Relaxed crystal structures

Sm8ZrPd7Sb16 (I-4m2), relaxed in r2SCAN:
{"group": "I-4m2", "cell": {"a": 8.771, "c": 20.414}, "sites": [["Sm", "8i", 0.2493, 0, 0.373], ["Sm", "8i", 0.2563, 0, 0.8692], ["Zr", "2a", 0, 0, 0], ["Pd", "2b", 0, 0, 0.5], ["Pd", "4f", 0, 0.5, 0.0027], ["Pd", "8g", 0.243, 0.243, 0], ["Sb", "2c", 0, 0.5, 0.25], ["Sb", "2d", 0, 0.5, 0.75], ["Sb", "4e", 0, 0, 0.2518], ["Sb", "8h", 0.2517, 0.7517, 0.25], ["Sb", "8i", 0.2486, 0, 0.5763], ["Sb", "8i", 0.2569, 0, 0.0835]]}

Sm8Pd7TlSb16 (I-4m2), relaxed in r2SCAN:
{"group": "I-4m2", "cell": {"a": 8.805, "c": 20.211}, "sites": [["Sm", "8i", 0.2443, 0, 0.1257], ["Sm", "8i", 0.2502, 0, 0.6285], ["Pd", "2a", 0, 0, 0], ["Pd", "4f", 0, 0.5, 0.5001], ["Pd", "8g", 0.2559, 0.2559, 0], ["Tl", "2b", 0, 0, 0.5], ["Sb", "2c", 0, 0.5, 0.25], ["Sb", "2d", 0, 0.5, 0.75], ["Sb", "4e", 0, 0, 0.2491], ["Sb", "8h", 0.2501, 0.7501, 0.25], ["Sb", "8i", 0.251, 0, 0.9253], ["Sb", "8i", 0.2631, 0, 0.4121]]}

Sm8RhPd7Sb16 (I-4m2), relaxed in r2SCAN:
{"group": "I-4m2", "cell": {"a": 8.888, "c": 19.602}, "sites": [["Sm", "8i", 0.2469, 0, 0.3757], ["Sm", "8i", 0.2529, 0, 0.8755], ["Rh", "2a", 0, 0, 0], ["Pd", "2b", 0, 0, 0.5], ["Pd", "4f", 0, 0.5, 0.5033], ["Pd", "8g", 0.2469, 0.2469, 0], ["Sb", "2c", 0, 0.5, 0.25], ["Sb", "2d", 0, 0.5, 0.75], ["Sb", "4e", 0, 0, 0.2497], ["Sb", "8h", 0.2502, 0.7502, 0.25], ["Sb", "8i", 0.2456, 0, 0.0765], ["Sb", "8i", 0.2515, 0, 0.5768]]}

Sm8Pd7Sb17 (I-4m2), no spin, relaxed in r2SCAN:
{"group": "I-4m2", "cell": {"a": 8.757, "c": 20.41}, "sites": [["Sm", "8i", 0.2388, 0, 0.1251], ["Sm", "8i", 0.25, 0, 0.6296], ["Pd", "2a", 0, 0, 0], ["Pd", "4f", 0, 0.5, 0.5062], ["Pd", "8g", 0.2685, 0.2685, 0], ["Sb", "2b", 0, 0, 0.5], ["Sb", "2c", 0, 0.5, 0.25], ["Sb", "2d", 0, 0.5, 0.75], ["Sb", "4e", 0, 0, 0.248], ["Sb", "8h", 0.2496, 0.7496, 0.25], ["Sb", "8i", 0.255, 0, 0.9283], ["Sb", "8i", 0.2635, 0, 0.4067]]}

Sm8Pd7SnSb16 (I-4m2), no spin, relaxed in r2SCAN:
{"group": "I-4m2", "cell": {"a": 8.75, "c": 20.412}, "sites": [["Sm", "8i", 0.2417, 0, 0.1254], ["Sm", "8i", 0.2509, 0, 0.6296], ["Pd", "2a", 0, 0, 0], ["Pd", "4f", 0, 0.5, 0.5042], ["Pd", "8g", 0.2668, 0.2668, 0], ["Sn", "2b", 0, 0, 0.5], ["Sb", "2c", 0, 0.5, 0.25], ["Sb", "2d", 0, 0.5, 0.75], ["Sb", "4e", 0, 0, 0.248], ["Sb", "8h", 0.25, 0.75, 0.25], ["Sb", "8i", 0.2531, 0, 0.9276], ["Sb", "8i", 0.2603, 0, 0.409]]}

Sm8Pd7GaSb16 (I-4m2), no spin, relaxed in r2SCAN:
{"group": "I-4m2", "cell": {"a": 8.789, "c": 20.05}, "sites": [["Sm", "8i", 0.2479, 0, 0.3753], ["Sm", "8i", 0.2494, 0, 0.8729], ["Ga", "2a", 0, 0, 0], ["Pd", "2b", 0, 0, 0.5], ["Pd", "4f", 0, 0.5, 0.4995], ["Pd", "8g", 0.2435, 0.2435, 0], ["Sb", "2c", 0, 0.5, 0.25], ["Sb", "2d", 0, 0.5, 0.75], ["Sb", "4e", 0, 0, 0.2514], ["Sb", "8h", 0.2504, 0.7504, 0.25], ["Sb", "8i", 0.2525, 0, 0.0833], ["Sb", "8i", 0.2492, 0, 0.5756]]}

Sm8Pd7CuSb16 (I-4m2), no spin, relaxed in r2SCAN:
{"group": "I-4m2", "cell": {"a": 8.879, "c": 19.608}, "sites": [["Sm", "8i", 0.252, 0, 0.3762], ["Sm", "8i", 0.2486, 0, 0.876], ["Cu", "2a", 0, 0, 0], ["Pd", "2b", 0, 0, 0.5], ["Pd", "4f", 0, 0.5, 0.4988], ["Pd", "8g", 0.2502, 0.2502, 0], ["Sb", "2c", 0, 0.5, 0.25], ["Sb", "2d", 0, 0.5, 0.75], ["Sb", "4e", 0, 0, 0.2504], ["Sb", "8h", 0.2503, 0.7503, 0.25], ["Sb", "8i", 0.2464, 0, 0.0761], ["Sb", "8i", 0.2487, 0, 0.5773]]}

Sm8Pd7TlSb16 (I-4m2), relaxed in PBEsol:
{"group": "I-4m2", "cell": {"a": 8.736, "c": 19.696}, "sites": [["Sm", "8i", 0.2431, 0, 0.1244], ["Sm", "8i", 0.2505, 0, 0.6271], ["Pd", "2a", 0, 0, 0], ["Pd", "4f", 0, 0.5, 0.5008], ["Pd", "8g", 0.255, 0.255, 0], ["Tl", "2b", 0, 0, 0.5], ["Sb", "2c", 0, 0.5, 0.25], ["Sb", "2d", 0, 0.5, 0.75], ["Sb", "4e", 0, 0, 0.2493], ["Sb", "8h", 0.25, 0.75, 0.25], ["Sb", "8i", 0.2518, 0, 0.9224], ["Sb", "8i", 0.2632, 0, 0.4095]]}

Sm8Pd7InSb16 (I-4m2), relaxed in PBEsol:
{"group": "I-4m2", "cell": {"a": 8.71, "c": 19.766}, "sites": [["Sm", "8i", 0.2445, 0, 0.1246], ["Sm", "8i", 0.2514, 0, 0.6275], ["Pd", "2a", 0, 0, 0], ["Pd", "4f", 0, 0.5, 0.5014], ["Pd", "8g", 0.2597, 0.2597, 0], ["In", "2b", 0, 0, 0.5], ["Sb", "2c", 0, 0.5, 0.25], ["Sb", "2d", 0, 0.5, 0.75], ["Sb", "4e", 0, 0, 0.2488], ["Sb", "8h", 0.2503, 0.7503, 0.25], ["Sb", "8i", 0.2514, 0, 0.9234], ["Sb", "8i", 0.2597, 0, 0.41]]}

Sm8RhPd7Sb16 (I-4m2), relaxed in PBEsol:
{"group": "I-4m2", "cell": {"a": 8.791, "c": 19.203}, "sites": [["Sm", "8i", 0.2474, 0, 0.3765], ["Sm", "8i", 0.2523, 0, 0.8768], ["Rh", "2a", 0, 0, 0], ["Pd", "2b", 0, 0, 0.5], ["Pd", "4f", 0, 0.5, 0.5028], ["Pd", "8g", 0.2456, 0.2456, 0], ["Sb", "2c", 0, 0.5, 0.25], ["Sb", "2d", 0, 0.5, 0.75], ["Sb", "4e", 0, 0, 0.2495], ["Sb", "8h", 0.2501, 0.7501, 0.25], ["Sb", "8i", 0.2466, 0, 0.0803], ["Sb", "8i", 0.251, 0, 0.5795]]}

Sm8Pd7PbSb16 (I-4m2), relaxed in r2SCAN:
{"group": "I-4m2", "cell": {"a": 8.785, "c": 20.366}, "sites": [["Sm", "8i", 0.2418, 0, 0.1259], ["Sm", "8i", 0.2502, 0, 0.6298], ["Pd", "2a", 0, 0, 0], ["Pd", "4f", 0, 0.5, 0.5022], ["Pd", "8g", 0.2586, 0.2586, 0], ["Pb", "2b", 0, 0, 0.5], ["Sb", "2c", 0, 0.5, 0.25], ["Sb", "2d", 0, 0.5, 0.75], ["Sb", "4e", 0, 0, 0.2486], ["Sb", "8h", 0.2499, 0.7499, 0.25], ["Sb", "8i", 0.2527, 0, 0.9263], ["Sb", "8i", 0.2654, 0, 0.409]]}

Sm8Pd7ZnSb16 (I-4m2), relaxed in r2SCAN:
{"group": "I-4m2", "cell": {"a": 8.811, "c": 19.942}, "sites": [["Sm", "8i", 0.2489, 0, 0.3737], ["Sm", "8i", 0.251, 0, 0.8753], ["Pd", "2a", 0, 0, 0], ["Pd", "4f", 0, 0.5, 0.5021], ["Pd", "8g", 0.254, 0.254, 0], ["Zn", "2b", 0, 0, 0.5], ["Sb", "2c", 0, 0.5, 0.25], ["Sb", "2d", 0, 0.5, 0.75], ["Sb", "4e", 0, 0, 0.2489], ["Sb", "8h", 0.2495, 0.7495, 0.25], ["Sb", "8i", 0.2485, 0, 0.0763], ["Sb", "8i", 0.2511, 0, 0.5806]]}

Sm8Pd7BiSb16 (I-4m2), relaxed in r2SCAN:
{"group": "I-4m2", "cell": {"a": 8.791, "c": 20.394}, "sites": [["Sm", "8i", 0.2397, 0, 0.1261], ["Sm", "8i", 0.2509, 0, 0.6301], ["Pd", "2a", 0, 0, 0], ["Pd", "4f", 0, 0.5, 0.5037], ["Pd", "8g", 0.2601, 0.2601, 0], ["Bi", "2b", 0, 0, 0.5], ["Sb", "2c", 0, 0.5, 0.25], ["Sb", "2d", 0, 0.5, 0.75], ["Sb", "4e", 0, 0, 0.249], ["Sb", "8h", 0.2497, 0.7497, 0.25], ["Sb", "8i", 0.254, 0, 0.9269], ["Sb", "8i", 0.2681, 0, 0.4076]]}

Sm8IrPd7Sb16 (I-4m2), relaxed in r2SCAN:
{"group": "I-4m2", "cell": {"a": 8.877, "c": 19.633}, "sites": [["Sm", "8i", 0.244, 0, 0.3753], ["Sm", "8i", 0.2531, 0, 0.8759], ["Ir", "2a", 0, 0, 0], ["Pd", "2b", 0, 0, 0.5], ["Pd", "4f", 0, 0.5, 0.5048], ["Pd", "8g", 0.2435, 0.2435, 0], ["Sb", "2c", 0, 0.5, 0.25], ["Sb", "2d", 0, 0.5, 0.75], ["Sb", "4e", 0, 0, 0.2491], ["Sb", "8h", 0.25, 0.75, 0.25], ["Sb", "8i", 0.2463, 0, 0.0782], ["Sb", "8i", 0.2522, 0, 0.5762]]}

Sm8HfPd7Sb16 (I-4m2), relaxed in r2SCAN:
{"group": "I-4m2", "cell": {"a": 8.753, "c": 20.448}, "sites": [["Sm", "8i", 0.249, 0, 0.373], ["Sm", "8i", 0.2561, 0, 0.8693], ["Hf", "2a", 0, 0, 0], ["Pd", "2b", 0, 0, 0.5], ["Pd", "4f", 0, 0.5, 0.0016], ["Pd", "8g", 0.2394, 0.2394, 0], ["Sb", "2c", 0, 0.5, 0.25], ["Sb", "2d", 0, 0.5, 0.75], ["Sb", "4e", 0, 0, 0.2519], ["Sb", "8h", 0.2516, 0.7516, 0.25], ["Sb", "8i", 0.2489, 0, 0.5756], ["Sb", "8i", 0.2556, 0, 0.0846]]}
